Relaxed crystal structures

Sr4Pd3P (Pmm2), relaxed in r2SCAN:
{"group": "Pmm2", "cell": {"a": 4.396, "b": 4.46, "c": 11.16}, "sites": [["Sr", "1a", 0, 0, 0], ["Sr", "1b", 0, 0.5, 0.2799], ["Sr", "1c", 0.5, 0, 0.5073], ["Sr", "1d", 0.5, 0.5, 0.7842], ["Pd", "1a", 0, 0, 0.7181], ["Pd", "1b", 0, 0.5, 0.5703], ["Pd", "1c", 0.5, 0, 0.1816], ["P", "1d", 0.5, 0.5, 0.0892]]}

Sr5Si2Bi (I4/mcm), relaxed in r2SCAN:
{"group": "I4/mcm", "cell": {"a": 8.307, "c": 15.767}, "sites": [["Sr", "4c", 0, 0, 0], ["Sr", "16l", 0.1707, 0.6707, 0.1385], ["Si", "8h", 0.3906, 0.8906, 0], ["Bi", "4a", 0, 0, 0.25]]}

Sr2Bi (I4/mmm), relaxed in r2SCAN:
{"group": "I4/mmm", "cell": {"a": 5.124, "c": 18.057}, "sites": [["Sr", "4c", 0, 0.5, 0], ["Sr", "4e", 0, 0, 0.3229], ["Bi", "4e", 0, 0, 0.1353]]}

Sr2Pt7Al12 (P-6), relaxed in r2SCAN:
{"group": "P-6", "cell": {"a": 10.008, "c": 4.183}, "sites": [["Sr", "1a", 0, 0, 0], ["Sr", "1d", "1/3", "2/3", 0.5], ["Pt", "1e", "2/3", "1/3", 0], ["Pt", "3j", 0.0247, 0.447, 0], ["Pt", "3k", 0.2519, 0.2405, 0.5], ["Al", "3j", 0.1415, 0.7536, 0], ["Al", "3j", 0.3792, 0.2053, 0], ["Al", "3k", 0.0194, 0.2802, 0.5], ["Al", "3k", 0.5414, 0.4178, 0.5]]}

SrCu3Ga2 (Cmcm), relaxed in r2SCAN:
{"group": "Cmcm", "cell": {"a": 10.036, "b": 8.065, "c": 5.205}, "sites": [["Sr", "4c", 0, 0.1802, 0.25], ["Cu", "4c", 0, 0.575, 0.25], ["Cu", "8g", 0.1931, 0.7708, 0.25], ["Ga", "8e", 0.2923, 0, 0]]}

SrCu3Ga2 (Cmmm), relaxed in r2SCAN:
{"group": "Cmmm", "cell": {"a": 5.331, "b": 9.202, "c": 4.118}, "sites": [["Sr", "2a", 0, 0, 0], ["Cu", "4i", 0, 0.3356, 0], ["Cu", "2c", 0.5, 0, 0.5], ["Ga", "4f", 0.25, 0.25, 0.5]]}

SrLaIn (Pnma), relaxed in r2SCAN:
{"group": "Pnma", "cell": {"a": 7.474, "b": 5.685, "c": 9.879}, "sites": [["Sr", "4c", 0.0048, 0.25, 0.2276], ["La", "4c", 0.2216, 0.25, 0.5831], ["In", "4c", 0.2553, 0.25, 0.9148]]}

SrYIn (Pnma), relaxed in r2SCAN:
{"group": "Pnma", "cell": {"a": 8.505, "b": 5.242, "c": 9.249}, "sites": [["Sr", "4c", 0.0173, 0.25, 0.1825], ["Y", "4c", 0.1496, 0.25, 0.5774], ["In", "4c", 0.2808, 0.25, 0.8981]]}

SrLaIn (Pnma), no spin, relaxed in r2SCAN:
{"group": "Pnma", "cell": {"a": 7.474, "b": 5.685, "c": 9.879}, "sites": [["Sr", "4c", 0.0048, 0.25, 0.2276], ["La", "4c", 0.2217, 0.25, 0.5831], ["In", "4c", 0.2553, 0.25, 0.9149]]}
